Relaxed structures from a DFT study of interstitial C inside the layer in free-standing monolayer 2H-MoS2

They can include metastable forms and reference structures, such as a clean host or a free molecule. Learned potentials proposed many of the starting structures, and made any amorphous part.

A slab (CMo36S72, charge +2), relaxed in r2SCAN+rVV10:
109
Lattice="19.0338 0 0 -9.5169 16.4837 0 0 0 19" pbc="T T F"
S 12.661 1.841 7.547
S 15.839 1.845 7.529
S 0.021 1.903 7.539
S -1.591 4.61 7.549
S 14.253 4.599 7.547
S 7.879 15.514 7.539
S 4.729 15.556 7.549
S 6.318 1.834 7.649
S 9.491 1.843 7.588
S 1.61 4.579 7.616
S 7.916 4.581 7.62
S 11.079 4.593 7.579
S -3.179 7.34 7.563
S 0.013 7.328 7.579
S 3.19 7.314 7.618
S 6.352 7.322 7.633
S 9.508 7.337 7.62
S 12.667 7.343 7.588
S -4.767 10.082 7.605
S -1.582 10.074 7.58
S 1.601 10.065 7.589
S 4.778 10.064 7.618
S 11.088 10.095 7.65
S -3.173 12.821 7.611
S 0.002 12.817 7.58
S 3.177 12.808 7.579
S 6.357 12.8 7.616
S -1.598 15.571 7.605
S 1.571 15.567 7.563
S 3.181 1.763 7.735
S 4.759 4.553 7.655
S 7.953 10.086 7.655
S 9.58 12.848 7.735
S -6.361 12.851 7.713
S -7.863 15.529 7.657
S -4.793 15.567 7.713
Mo 9.525 0.004 9.139
Mo 12.677 0.008 9.108
Mo 15.828 0.01 9.09
Mo 18.935 0.057 9.053
Mo 11.095 2.754 9.127
Mo 14.257 2.758 9.092
Mo 17.423 2.772 9.09
Mo -0.008 5.498 9.136
Mo 12.679 5.498 9.127
Mo 15.849 5.502 9.108
Mo -1.585 8.237 9.129
Mo 14.276 8.233 9.139
Mo 0.009 10.984 9.137
Mo 1.591 13.738 9.129
Mo 4.751 13.742 9.136
Mo 6.38 0.001 9.201
Mo 4.757 2.74 9.241
Mo 1.572 2.76 9.186
Mo 7.93 2.75 9.178
Mo 3.173 5.494 9.19
Mo 6.348 5.492 9.194
Mo 9.514 5.496 9.164
Mo 1.59 8.238 9.152
Mo 4.763 8.239 9.182
Mo 7.934 8.241 9.194
Mo 11.1 8.241 9.179
Mo -6.328 10.958 9.201
Mo -3.156 10.978 9.155
Mo 3.177 10.988 9.152
Mo 6.346 10.989 9.19
Mo 9.522 10.994 9.241
Mo -4.709 13.708 9.223
Mo -1.569 13.728 9.155
Mo 7.913 13.742 9.186
Mo -7.879 13.781 9.365
Mo -6.357 16.416 9.365
C -8.336 15.802 10.279
S 15.834 1.848 10.643
S 9.539 1.831 10.704
S 12.691 1.839 10.665
S -0.072 1.861 10.674
S -1.615 4.582 10.669
S 1.555 4.599 10.727
S 7.946 4.579 10.738
S 11.113 4.573 10.697
S 14.27 4.574 10.665
S -3.169 7.311 10.683
S -0.01 7.324 10.696
S 3.163 7.335 10.733
S 6.345 7.326 10.748
S 9.524 7.313 10.738
S 12.701 7.307 10.704
S -4.717 10.028 10.722
S -1.566 10.055 10.697
S 1.586 10.073 10.704
S 4.746 10.077 10.733
S -3.104 12.781 10.742
S 0.026 12.813 10.697
S 3.169 12.831 10.696
S 6.311 12.838 10.727
S -1.526 15.554 10.722
S 1.601 15.573 10.683
S 4.741 15.591 10.669
S 7.869 15.616 10.674
S 6.38 1.831 10.769
S 3.141 1.868 10.801
S 4.76 4.597 10.763
S 11.121 10.043 10.769
S 7.916 10.063 10.763
S -6.226 12.701 10.794
S 9.47 12.83 10.801
S -4.595 15.526 10.794
S -7.418 15.272 11.471

A slab (CMo36S72, charge +2, net moment 2 μB), relaxed in r2SCAN+rVV10:
109
Lattice="19.0338 0 0 -9.5169 16.4837 0 0 0 19" pbc="T T F"
S 7.929 10.066 7.448
S 6.337 12.816 7.442
S 9.513 12.813 7.428
S 4.752 15.57 7.448
S 7.923 15.568 7.428
S 0.01 1.835 7.468
S 6.33 1.822 7.492
S 9.506 1.831 7.469
S 12.683 1.832 7.456
S 15.862 1.834 7.455
S -1.589 4.572 7.466
S 1.583 4.566 7.481
S 4.752 4.561 7.486
S 7.925 4.569 7.469
S 11.099 4.576 7.459
S 14.272 4.577 7.458
S -3.179 7.322 7.462
S -0.008 7.317 7.464
S 3.166 7.312 7.467
S 6.34 7.315 7.46
S 9.515 7.32 7.456
S 12.687 7.324 7.458
S -4.766 10.074 7.466
S -1.597 10.07 7.464
S 1.576 10.067 7.458
S 4.751 10.064 7.452
S 11.106 10.072 7.455
S -6.336 12.826 7.468
S -3.185 12.823 7.481
S -0.015 12.821 7.467
S 3.161 12.818 7.452
S -7.895 15.588 7.462
S -1.604 15.571 7.485
S 1.575 15.569 7.46
S 3.165 1.787 7.564
S -4.8 15.583 7.564
Mo 9.516 0 9.025
Mo 12.686 -0.001 9.008
Mo 7.93 2.746 9.035
Mo 11.101 2.747 9.015
Mo 14.272 2.744 9.01
Mo 17.444 2.739 9.02
Mo -0.009 5.49 9.025
Mo 3.165 5.491 9.034
Mo 6.345 5.493 9.025
Mo 9.516 5.492 9.015
Mo 12.685 5.492 9.012
Mo 15.856 5.49 9.017
Mo -1.594 8.237 9.017
Mo 1.579 8.237 9.016
Mo 4.755 8.237 9.012
Mo 7.929 8.239 9.008
Mo 11.099 8.24 9.01
Mo 14.269 8.239 9.017
Mo -3.18 10.982 9.025
Mo -0.007 10.985 9.016
Mo 3.167 10.985 9.006
Mo 6.342 10.985 8.999
Mo 9.515 10.989 9.001
Mo 12.68 10.989 9.02
Mo -1.592 13.731 9.033
Mo 1.581 13.735 9.012
Mo 4.754 13.735 8.999
Mo 7.932 13.737 8.986
Mo 11.077 13.736 8.989
Mo 6.344 16.481 9.001
Mo 9.503 16.461 8.989
Mo 6.353 0.006 9.061
Mo 1.568 2.753 9.06
Mo 4.768 2.751 9.062
Mo -4.762 13.717 9.06
Mo -6.383 16.461 9.185
C -8.085 15.479 10.204
S 6.348 12.822 10.546
S -0.017 1.798 10.583
S 6.363 1.842 10.617
S 9.526 1.832 10.579
S 12.689 1.828 10.565
S 15.853 1.822 10.565
S 3.165 1.935 10.636
S -1.598 4.571 10.575
S 1.568 4.598 10.597
S 4.764 4.601 10.594
S 7.936 4.585 10.579
S 11.102 4.578 10.569
S 14.269 4.573 10.567
S -3.18 7.321 10.571
S -0.008 7.327 10.573
S 3.168 7.332 10.574
S 6.345 7.332 10.569
S 9.514 7.327 10.565
S 12.682 7.323 10.567
S -4.771 10.067 10.575
S -1.589 10.065 10.573
S 1.584 10.072 10.565
S 4.757 10.075 10.558
S 7.927 10.076 10.555
S 11.091 10.07 10.565
S -6.382 12.822 10.583
S -3.164 12.794 10.597
S 0.004 12.813 10.574
S 3.173 12.818 10.558
S 9.509 12.829 10.554
S -4.671 15.509 10.636
S -1.563 15.561 10.594
S 1.592 15.565 10.569
S 4.76 15.563 10.555
S 7.934 15.556 10.554
S -7.337 15.912 11.572

A slab (CMo36S72), relaxed in r2SCAN+rVV10:
109
Lattice="19.0338 0 0 -9.5169 16.4837 0 0 0 19" pbc="T T F"
S 3.19 1.827 7.948
S 6.352 1.831 7.943
S 9.512 1.831 7.943
S 12.673 1.827 7.948
S 0.044 1.856 7.949
S 15.818 1.857 7.949
S 1.591 4.595 7.948
S 4.762 4.58 7.946
S 7.932 4.58 7.943
S 11.101 4.58 7.946
S 14.272 4.596 7.948
S -1.586 4.672 7.889
S 3.176 7.331 7.943
S 6.347 7.325 7.943
S 9.516 7.325 7.943
S 12.687 7.332 7.943
S -3.177 7.352 7.943
S 0.006 7.352 7.943
S -4.753 10.075 7.941
S -1.585 10.081 7.94
S 1.583 10.076 7.941
S 4.756 10.068 7.943
S 7.931 10.07 7.946
S 11.107 10.068 7.942
S -6.323 12.803 7.943
S -3.164 12.817 7.94
S -0.006 12.817 7.941
S 3.154 12.803 7.944
S 6.333 12.809 7.948
S 9.53 12.808 7.948
S -7.848 15.521 7.889
S 4.679 15.522 7.89
S 7.932 15.517 7.949
S -4.732 15.559 7.943
S -1.585 15.563 7.941
S 1.562 15.56 7.944
Mo 6.358 -0.002 9.5
Mo 9.506 -0.001 9.5
C 17.45 0.916 9.5
Mo 4.771 2.746 9.5
Mo 7.932 2.749 9.5
Mo 11.092 2.746 9.5
Mo 1.618 2.765 9.5
Mo 14.244 2.766 9.501
Mo -1.585 2.936 9.5
Mo -3.165 5.528 9.5
Mo -0.006 5.528 9.5
Mo 3.178 5.505 9.5
Mo 6.348 5.496 9.5
Mo 9.515 5.496 9.5
Mo 12.686 5.505 9.5
Mo 4.761 8.241 9.5
Mo 7.932 8.239 9.5
Mo 11.102 8.241 9.5
Mo -4.762 8.253 9.5
Mo -1.585 8.26 9.5
Mo 1.592 8.253 9.5
Mo -6.336 10.979 9.5
Mo -3.168 10.991 9.5
Mo -0.002 10.991 9.5
Mo 3.166 10.979 9.5
Mo 6.338 10.98 9.5
Mo 9.525 10.98 9.5
Mo -7.897 13.725 9.5
Mo -4.742 13.727 9.5
Mo -1.585 13.733 9.5
Mo 1.572 13.727 9.5
Mo 4.727 13.726 9.501
Mo 7.932 13.7 9.5
Mo -9.351 16.388 9.5
Mo 6.183 16.389 9.501
Mo -6.318 16.461 9.5
Mo 3.148 16.461 9.501
S 3.19 1.827 11.052
S 6.352 1.831 11.057
S 9.511 1.831 11.058
S 12.673 1.827 11.053
S 0.045 1.856 11.051
S 15.818 1.857 11.052
S 1.591 4.595 11.052
S 4.762 4.58 11.054
S 7.931 4.58 11.056
S 11.101 4.581 11.054
S 14.272 4.596 11.053
S -1.585 4.672 11.111
S 3.176 7.331 11.057
S 6.347 7.325 11.056
S 9.516 7.325 11.056
S 12.687 7.332 11.057
S -3.177 7.352 11.057
S 0.006 7.352 11.057
S -4.754 10.075 11.059
S -1.585 10.081 11.06
S 1.583 10.075 11.059
S 4.756 10.068 11.057
S 7.932 10.07 11.054
S 11.107 10.068 11.057
S -6.323 12.803 11.057
S -3.164 12.817 11.06
S -0.006 12.817 11.06
S 3.154 12.803 11.057
S 6.333 12.808 11.052
S 9.53 12.808 11.052
S -7.848 15.521 11.111
S 4.679 15.522 11.111
S 7.932 15.517 11.051
S -4.732 15.559 11.057
S -1.585 15.563 11.059
S 1.562 15.56 11.057

A slab (CMo36S72, net moment 2 μB), relaxed in r2SCAN+rVV10:
109
Lattice="19.0338 0 0 -9.5169 16.4837 0 0 0 19" pbc="T T F"
S 7.577 15.363 7.637
S 6.238 12.715 7.936
S 4.614 15.527 7.936
S 12.685 1.844 8.02
S 0.08 1.926 8.015
S 15.879 1.87 7.985
S 4.715 10.03 8.027
S 7.94 10.063 8.02
S 3.09 12.772 8.005
S 9.559 12.816 7.985
S -7.807 15.589 8.015
S 1.528 15.551 8.027
S 6.382 1.849 8.085
S 9.531 1.839 8.055
S 3.234 1.866 8.137
S -1.556 4.565 8.093
S 1.627 4.568 8.122
S 4.793 4.601 8.085
S 7.964 4.597 8.065
S 11.132 4.598 8.058
S 14.304 4.598 8.064
S -3.163 7.316 8.103
S -0.005 7.299 8.104
S 3.164 7.314 8.08
S 6.359 7.334 8.055
S 9.549 7.34 8.058
S 12.714 7.34 8.081
S 1.544 10.041 8.067
S -4.762 10.085 8.103
S -1.612 10.058 8.098
S 11.135 10.087 8.064
S -3.198 12.828 8.104
S -0.049 12.799 8.068
S -6.341 12.852 8.094
S -4.746 15.607 8.122
S -1.6 15.566 8.08
Mo 9.217 16.309 9.066
Mo 7.841 13.68 9.416
Mo 6.251 16.433 9.416
Mo 4.697 13.7 9.512
Mo 9.516 0.002 9.614
Mo -1.539 2.699 9.596
Mo 14.291 2.734 9.573
Mo 7.974 2.766 9.625
Mo 11.126 2.754 9.6
Mo -3.15 5.474 9.649
Mo 6.384 5.521 9.624
Mo 9.548 5.512 9.616
Mo 12.713 5.498 9.626
Mo 1.582 8.229 9.643
Mo 4.76 8.239 9.613
Mo 7.948 8.257 9.599
Mo 11.119 8.259 9.626
Mo -6.35 11.018 9.65
Mo -0.02 10.977 9.636
Mo 3.143 10.968 9.593
Mo 6.312 10.959 9.554
Mo 9.514 11.009 9.573
Mo -1.599 13.738 9.644
Mo 1.554 13.721 9.593
Mo -7.948 13.8 9.596
Mo 3.131 16.469 9.554
Mo 6.375 0.019 9.656
Mo 3.247 0.071 9.71
Mo 1.686 2.775 9.71
Mo 4.839 2.793 9.663
Mo 0.024 5.471 9.664
Mo 3.205 5.51 9.655
Mo -4.752 8.245 9.655
Mo -1.587 8.229 9.66
Mo -3.184 10.993 9.66
Mo -4.766 13.767 9.665
C 0.909 0.525 10.584
S 7.885 15.541 10.877
S 15.874 1.731 11.069
S 12.713 1.807 11.129
S 4.751 10.081 11.147
S 7.922 10.105 11.129
S 3.162 12.814 11.126
S 6.315 12.82 11.054
S 9.437 12.881 11.07
S 4.743 15.541 11.054
S 1.589 15.557 11.148
S 9.559 1.838 11.169
S 6.424 1.859 11.206
S -1.565 4.506 11.196
S 14.289 4.537 11.172
S 1.638 4.619 11.235
S 4.823 4.633 11.205
S 7.974 4.603 11.178
S 11.128 4.577 11.17
S -3.169 7.306 11.211
S 0.005 7.313 11.212
S 3.192 7.346 11.197
S 9.529 7.347 11.17
S 12.691 7.326 11.193
S 6.372 7.358 11.169
S -4.774 10.084 11.211
S -1.592 10.069 11.209
S 1.582 10.072 11.183
S 11.074 10.105 11.172
S -3.181 12.83 11.213
S -0.002 12.817 11.183
S -6.396 12.874 11.197
S -4.698 15.592 11.235
S -1.558 15.573 11.197
S 3.334 1.924 11.272
S 0.146 1.872 11.363
S -7.822 15.673 11.363

A slab (CMo36S72), relaxed in r2SCAN+rVV10:
109
Lattice="19.0338 0 0 -9.5169 16.4837 0 0 0 19" pbc="T T F"
S 8.359 15.369 7.719
S -0.261 1.641 7.899
S 1.524 4.518 8.042
S 4.753 10.068 8.047
S 6.348 12.827 8.016
S -7.639 15.421 7.996
S 3.154 1.78 8.069
S 6.347 1.812 8.107
S 9.495 1.843 8.139
S 15.627 2.032 8.072
S -1.665 4.611 8.077
S 4.742 4.554 8.063
S 7.915 4.574 8.111
S 14.191 4.662 8.145
S -3.196 7.345 8.117
S -0.022 7.317 8.076
S 3.151 7.305 8.052
S 6.335 7.315 8.07
S 9.509 7.325 8.114
S 12.669 7.348 8.14
S -4.729 10.056 8.128
S -1.574 10.07 8.107
S 1.588 10.076 8.069
S 7.943 10.061 8.063
S 11.134 10.054 8.108
S -6.243 12.747 8.106
S -3.121 12.8 8.123
S 0.023 12.827 8.105
S 9.606 12.767 8.051
S 3.188 12.855 8.07
S -4.66 15.529 8.115
S -1.55 15.562 8.127
S 1.597 15.597 8.117
S 4.799 15.683 8.113
S 12.61 1.873 8.158
S 11.066 4.6 8.15
C 17.597 0.387 8.584
Mo 7.967 13.714 9.539
Mo -9.227 16.25 9.49
Mo 1.51 2.67 9.577
Mo 4.727 2.727 9.625
Mo 17.275 2.802 9.64
Mo -0.031 5.466 9.614
Mo 3.131 5.455 9.594
Mo 6.309 5.49 9.635
Mo 1.583 8.229 9.616
Mo 4.742 8.232 9.608
Mo 7.908 8.246 9.637
Mo 0.025 10.984 9.65
Mo 3.187 10.997 9.61
Mo 6.347 10.998 9.591
Mo 9.532 10.978 9.628
Mo -7.824 13.68 9.633
Mo 4.808 13.777 9.594
Mo -6.269 16.433 9.648
Mo 9.525 0.005 9.689
Mo 12.677 0.022 9.691
Mo 15.797 0.28 9.686
Mo 7.897 2.751 9.678
Mo 11.046 2.774 9.713
Mo 14.163 2.851 9.715
Mo 9.475 5.51 9.685
Mo 12.634 5.546 9.714
Mo 15.827 5.534 9.678
Mo -4.761 8.25 9.694
Mo -1.584 8.238 9.658
Mo 11.083 8.256 9.683
Mo -6.311 10.958 9.681
Mo -3.14 10.976 9.683
Mo -4.697 13.702 9.682
Mo -1.549 13.727 9.681
Mo 1.611 13.751 9.652
Mo -3.135 16.473 9.681
S -0.081 1.69 11.041
S 7.975 15.582 11.032
S 1.545 4.491 11.136
S 6.387 12.848 11.126
S 9.515 12.83 11.147
S 3.106 1.827 11.157
S 6.301 1.838 11.219
S -1.606 4.584 11.202
S 4.705 4.565 11.17
S 7.872 4.592 11.223
S -3.162 7.346 11.24
S 0.015 7.297 11.18
S 3.157 7.29 11.157
S 6.307 7.33 11.183
S 9.469 7.351 11.226
S -4.73 10.068 11.25
S -1.544 10.06 11.221
S 1.622 10.062 11.179
S 4.767 10.077 11.155
S 7.911 10.094 11.172
S 11.087 10.088 11.226
S -6.291 12.778 11.235
S -3.12 12.8 11.246
S 0.05 12.808 11.217
S 3.235 12.837 11.162
S -7.825 15.481 11.241
S -4.704 15.547 11.234
S -1.558 15.557 11.245
S 1.598 15.56 11.236
S 4.788 15.591 11.216
S 9.467 1.837 11.253
S 12.621 1.848 11.267
S 15.759 1.974 11.281
S 11.043 4.613 11.265
S 14.224 4.669 11.272
S 12.659 7.372 11.26

A slab (CMo36S72, charge +1, net moment 1 μB), relaxed in r2SCAN+rVV10:
109
Lattice="19.0338 0 0 -9.5169 16.4837 0 0 0 19" pbc="T T F"
S 7.688 15.426 7.661
S 0.035 1.976 7.828
S -7.79 15.527 7.833
S 12.683 1.848 7.928
S 15.866 1.882 7.898
S 4.731 10.04 7.929
S 7.943 10.059 7.929
S 6.276 12.74 7.854
S 3.117 12.787 7.911
S 9.564 12.799 7.901
S 4.655 15.546 7.853
S 1.544 15.56 7.929
S 3.204 1.849 7.997
S 6.369 1.843 7.964
S 9.525 1.839 7.951
S -1.576 4.578 7.987
S 1.611 4.573 8
S 4.781 4.594 7.964
S 7.955 4.592 7.958
S 11.123 4.596 7.961
S 14.291 4.602 7.967
S -3.17 7.319 8
S -0.008 7.31 7.99
S 3.166 7.315 7.969
S 6.357 7.329 7.952
S 9.542 7.334 7.961
S 12.707 7.336 7.984
S 1.556 10.05 7.961
S -4.763 10.078 8
S -1.607 10.06 7.991
S 11.131 10.075 7.968
S -6.34 12.83 7.988
S -3.189 12.82 7.99
S -0.034 12.805 7.961
S -4.751 15.591 8
S -1.598 15.566 7.968
Mo 9.411 16.427 8.94
Mo 4.725 13.716 9.426
Mo 7.885 13.682 9.354
Mo 6.274 16.47 9.353
Mo 6.36 0.017 9.534
Mo 9.514 0.004 9.508
Mo -1.542 2.711 9.499
Mo 14.283 2.746 9.485
Mo 4.807 2.775 9.529
Mo 7.956 2.76 9.515
Mo 11.115 2.754 9.503
Mo -3.16 5.479 9.55
Mo 0.014 5.48 9.547
Mo 3.195 5.498 9.535
Mo 6.369 5.509 9.516
Mo 9.536 5.505 9.518
Mo 12.703 5.498 9.531
Mo 1.583 8.231 9.532
Mo 4.761 8.236 9.509
Mo 7.943 8.248 9.504
Mo 11.113 8.251 9.532
Mo -0.012 10.981 9.529
Mo 3.156 10.974 9.492
Mo 6.326 10.969 9.463
Mo 9.52 10.996 9.487
Mo -1.596 13.738 9.532
Mo 1.566 13.729 9.491
Mo -7.939 13.791 9.502
Mo -4.763 13.754 9.547
Mo 3.146 16.476 9.462
Mo 3.19 0.029 9.562
Mo 1.621 2.746 9.56
Mo -4.756 8.243 9.555
Mo -1.587 8.232 9.553
Mo -6.351 11.006 9.55
Mo -3.18 10.992 9.553
C 0.763 0.435 10.662
S 7.945 15.577 10.746
S 12.703 1.813 11.038
S 15.868 1.759 10.989
S 4.757 10.079 11.047
S 7.922 10.093 11.04
S 3.175 12.821 11.027
S 6.334 12.829 10.973
S 9.458 12.862 10.991
S 1.591 15.563 11.047
S 4.76 15.554 10.972
S 9.54 1.836 11.066
S 3.27 1.887 11.106
S 6.389 1.853 11.086
S -1.566 4.524 11.091
S 14.28 4.548 11.082
S 1.622 4.593 11.097
S 4.8 4.605 11.086
S 7.955 4.592 11.074
S 11.115 4.575 11.075
S -3.169 7.312 11.109
S 0.008 7.316 11.102
S 3.187 7.334 11.083
S 6.361 7.343 11.067
S 9.52 7.337 11.076
S 12.688 7.324 11.099
S -4.768 10.082 11.109
S -1.586 10.072 11.102
S 1.589 10.074 11.075
S 11.08 10.092 11.083
S -3.176 12.831 11.102
S 0.003 12.822 11.075
S -6.38 12.864 11.091
S -4.726 15.59 11.098
S -1.571 15.575 11.082
S 0.108 1.895 11.335
S -7.817 15.625 11.339

A slab (CMo36S72, charge +1, net moment 1 μB), relaxed in r2SCAN+rVV10:
109
Lattice="19.0338 0 0 -9.5169 16.4837 0 0 0 19" pbc="T T F"
S 7.755 15.406 7.644
S 15.847 1.867 7.834
S 4.659 15.527 7.806
S 6.371 1.848 7.93
S 9.522 1.846 7.89
S 12.675 1.852 7.858
S 0.065 1.955 7.854
S -1.582 4.577 7.927
S 7.951 4.607 7.92
S 11.115 4.612 7.905
S 14.284 4.614 7.906
S -3.173 7.329 7.95
S 6.359 7.342 7.935
S 9.536 7.356 7.934
S 12.696 7.356 7.941
S 1.564 10.038 7.928
S 4.743 10.043 7.917
S -1.607 10.057 7.947
S 7.946 10.079 7.931
S -0.033 12.795 7.91
S 3.129 12.777 7.875
S 6.309 12.755 7.874
S 9.562 12.826 7.944
S -1.601 15.563 7.914
S 1.542 15.55 7.864
S 3.222 1.843 8.011
S 1.628 4.563 7.981
S 4.784 4.597 7.954
S 0 7.294 7.958
S 3.174 7.309 7.953
S -4.774 10.092 7.966
S 11.115 10.102 7.963
S -3.201 12.825 7.955
S -6.364 12.861 7.997
S -7.931 15.601 8.014
S -4.778 15.598 7.987
Mo 18.644 0.041 9.169
Mo 6.254 16.454 9.326
Mo 9.52 0.004 9.444
Mo 17.455 2.711 9.421
Mo 11.114 2.76 9.438
Mo 14.27 2.751 9.42
Mo 1.566 13.725 9.438
Mo 4.718 13.717 9.405
Mo 7.886 13.719 9.407
Mo 3.138 16.477 9.396
Mo 6.379 0.017 9.497
Mo 4.836 2.78 9.524
Mo 7.967 2.766 9.469
Mo -3.167 5.485 9.493
Mo 0.012 5.457 9.513
Mo 3.195 5.497 9.527
Mo 6.377 5.519 9.493
Mo 9.538 5.514 9.477
Mo 12.698 5.506 9.476
Mo -4.757 8.248 9.512
Mo -1.588 8.226 9.509
Mo 1.584 8.224 9.505
Mo 4.762 8.239 9.495
Mo 7.943 8.257 9.492
Mo 11.111 8.26 9.506
Mo -6.348 11.013 9.537
Mo -3.178 10.991 9.513
Mo -0.011 10.975 9.485
Mo 3.155 10.971 9.465
Mo 6.326 10.971 9.466
Mo 9.51 11.007 9.505
Mo -1.589 13.736 9.482
Mo -4.753 13.762 9.535
Mo 3.244 0.038 9.628
Mo 1.676 2.762 9.553
Mo -7.945 13.769 9.556
C 1.103 0.35 10.471
S 15.842 1.774 10.933
S 4.719 15.563 10.937
S 7.819 15.573 10.901
S 9.554 1.835 11.006
S 12.695 1.817 10.971
S -1.586 4.501 11.032
S 7.969 4.593 11.036
S 11.119 4.574 11.021
S 14.273 4.551 11.02
S 9.527 7.334 11.05
S 1.581 10.071 11.042
S 4.744 10.079 11.035
S 7.914 10.089 11.046
S 0.007 12.821 11.025
S 3.158 12.823 10.993
S 6.305 12.827 10.979
S 9.458 12.859 11.04
S -1.543 15.573 11.031
S 1.589 15.566 10.983
S 0.136 1.682 11.143
S 3.334 1.932 11.143
S 6.431 1.85 11.056
S 1.608 4.589 11.095
S 4.819 4.62 11.072
S -3.172 7.308 11.061
S -0.002 7.301 11.063
S 3.183 7.337 11.068
S 6.364 7.345 11.052
S 12.692 7.322 11.056
S -4.756 10.075 11.077
S -1.583 10.066 11.058
S 11.089 10.087 11.074
S -6.342 12.842 11.101
S -3.153 12.825 11.066
S -4.646 15.584 11.106
S -7.699 15.548 11.356

A slab (CMo36S72, charge +1, net moment 1 μB), relaxed in r2SCAN+rVV10:
109
Lattice="19.0338 0 0 -9.5169 16.4837 0 0 0 19" pbc="T T F"
S 7.819 15.544 7.629
S 6.345 7.314 7.727
S 9.534 7.312 7.733
S 7.928 10.046 7.692
S 1.565 10.063 7.749
S 4.735 10.055 7.71
S 11.128 10.052 7.722
S -6.299 12.786 7.711
S 3.143 12.818 7.725
S 6.3 12.789 7.674
S 9.516 12.78 7.651
S -7.832 15.522 7.696
S 4.73 15.585 7.738
S 6.344 1.835 7.782
S 9.525 1.834 7.769
S 12.703 1.844 7.779
S 15.894 1.878 7.818
S 1.577 4.546 7.845
S 4.76 4.575 7.77
S 7.943 4.573 7.752
S 11.123 4.575 7.767
S 14.295 4.575 7.803
S -3.165 7.308 7.796
S -0.008 7.307 7.795
S 3.158 7.313 7.756
S 12.709 7.312 7.764
S -4.744 10.057 7.762
S -1.594 10.064 7.773
S -3.177 12.826 7.773
S -0.018 12.821 7.76
S -4.76 15.593 7.8
S -1.597 15.575 7.778
S 1.572 15.576 7.759
S -0.006 1.861 7.882
S 3.143 1.862 7.852
S -1.577 4.559 7.854
Mo 9.513 16.302 9.137
Mo 6.337 10.972 9.245
Mo 9.513 10.974 9.242
Mo 7.908 13.699 9.2
Mo 11.117 13.679 9.2
Mo 6.346 0.009 9.347
Mo 9.514 0.003 9.326
Mo 12.68 -0.001 9.315
Mo 11.108 2.75 9.328
Mo 7.942 2.754 9.323
Mo 3.19 5.511 9.34
Mo 6.359 5.502 9.304
Mo 9.526 5.496 9.307
Mo 12.694 5.495 9.338
Mo -4.758 8.241 9.333
Mo -1.587 8.244 9.346
Mo 1.587 8.246 9.323
Mo 4.762 8.242 9.285
Mo 7.936 8.238 9.272
Mo 11.108 8.237 9.296
Mo -6.34 10.983 9.297
Mo -3.177 10.989 9.326
Mo -0.005 10.99 9.317
Mo 3.167 10.985 9.283
Mo -4.77 13.741 9.324
Mo -1.592 13.739 9.328
Mo 1.579 13.735 9.305
Mo 4.747 13.724 9.264
Mo 6.327 16.481 9.295
Mo 3.174 0.024 9.368
Mo 14.277 2.747 9.36
Mo -1.583 2.764 9.449
Mo 4.785 2.77 9.354
Mo -3.174 5.499 9.378
Mo 0.009 5.508 9.386
Mo 1.594 2.776 9.482
C 0.639 0.848 10.697
S 6.359 7.345 10.843
S 9.514 7.338 10.848
S 4.769 10.079 10.827
S 7.93 10.078 10.809
S 11.083 10.08 10.832
S -6.389 12.838 10.846
S 3.181 12.814 10.84
S 6.351 12.8 10.792
S 9.509 12.82 10.77
S 4.753 15.538 10.845
S 7.914 15.495 10.757
S 6.378 1.844 10.899
S 9.523 1.835 10.883
S 12.677 1.818 10.891
S 15.837 1.787 10.919
S 4.799 4.617 10.89
S 7.944 4.594 10.868
S 11.097 4.584 10.882
S 14.257 4.58 10.918
S 1.645 4.677 10.947
S 12.676 7.337 10.88
S -3.182 7.35 10.909
S 0.011 7.363 10.91
S 3.197 7.36 10.872
S -4.772 10.082 10.878
S -1.588 10.087 10.887
S 1.597 10.087 10.864
S -3.184 12.823 10.881
S 0.003 12.821 10.874
S -4.758 15.561 10.9
S -1.58 15.566 10.891
S 1.585 15.558 10.873
S 3.273 1.883 10.957
S -1.599 4.638 10.963
S -8.018 15.833 11.046
S -0.012 2.224 11.371
